Relaxed point defects in Ru2B3 (P63/mmc)

Each is one defect in a periodic cell, named by the atoms that it adds and removes. Nearby atoms may have rearranged, and its site needn't be the most stable one. Unless it was free, the lattice is the bulk crystal's, which may come from another functional.

Ta in place of one Ru atom (B54Ru35Ta), relaxed in r2SCAN:
90
Lattice="-8.7292 0 0 4.3646 -7.5597 0 0 0 12.758" pbc="T T T"
B -4.365 -5.88 0.399
B -1.454 -5.88 0.392
B 1.454 -5.88 0.392
B -5.82 -3.359 0.392
B -2.91 -3.359 0.392
B 0 -3.36 0.393
B -7.274 -0.84 0.392
B -4.365 -0.84 0.39
B -1.455 -0.84 0.392
Ru -2.911 -6.719 1.778
Ru 0 -6.72 1.786
Ru 2.911 -6.719 1.778
Ru -4.365 -4.201 1.778
Ru -1.453 -4.199 1.789
Ru 1.453 -4.199 1.789
Ru -5.819 -1.68 1.786
Ru -2.91 -1.68 1.786
Ru 0 -1.682 1.789
B -4.365 -5.88 3.196
B -1.456 -5.883 3.181
B 1.456 -5.883 3.181
B -5.817 -3.359 3.181
B -2.913 -3.359 3.181
B 0 -3.36 3.194
B -7.272 -0.838 3.181
B -4.365 -0.84 3.189
B -1.457 -0.838 3.181
Ru -2.898 -6.727 4.553
Ru 0 -6.721 4.587
Ru 2.898 -6.727 4.553
Ru -4.365 -4.186 4.553
Ru -1.457 -4.201 4.592
Ru 1.457 -4.201 4.592
Ru -5.818 -1.679 4.587
Ru -2.911 -1.679 4.587
Ru 0 -1.677 4.592
B -4.365 -5.88 6.029
B -1.459 -5.89 5.982
B 1.459 -5.89 5.982
B -5.809 -3.359 5.982
B -2.921 -3.359 5.982
B 0 -3.36 5.984
B -7.268 -0.831 5.982
B -4.365 -0.84 5.983
B -1.461 -0.831 5.982
B -2.92 -6.714 6.71
B 2.92 -6.714 6.71
B -4.365 -4.211 6.71
B 0 -6.716 6.766
B -1.463 -4.205 6.768
B 1.463 -4.205 6.768
B -5.823 -1.682 6.766
B -2.906 -1.682 6.766
B 0 -1.67 6.768
Ta -4.365 -5.88 8.192
Ru -1.462 -5.876 8.163
Ru 1.462 -5.876 8.163
Ru -5.819 -3.368 8.163
Ru -2.91 -3.368 8.163
Ru 0 -3.36 8.159
Ru -7.281 -0.836 8.163
Ru -4.365 -0.84 8.159
Ru -1.448 -0.836 8.163
B 0 -6.718 9.562
B -1.455 -4.2 9.573
B 1.455 -4.2 9.573
B -5.821 -1.681 9.562
B -2.908 -1.681 9.562
B 0 -1.68 9.573
B -2.861 -6.748 9.66
B 2.861 -6.748 9.66
B -4.365 -4.144 9.66
Ru -4.365 -5.88 11.003
Ru -1.442 -5.879 10.98
Ru 1.442 -5.879 10.98
Ru 0 -3.36 10.977
Ru -5.826 -3.349 10.98
Ru -2.903 -3.349 10.98
Ru -7.268 -0.851 10.98
Ru -1.461 -0.851 10.98
Ru -4.365 -0.84 10.971
B -2.91 -6.719 12.367
B 0 -6.722 12.37
B 2.91 -6.719 12.367
B -4.365 -4.2 12.367
B -1.453 -4.199 12.374
B 1.453 -4.199 12.374
B -5.818 -1.679 12.37
B -2.911 -1.679 12.37
B 0 -1.682 12.374
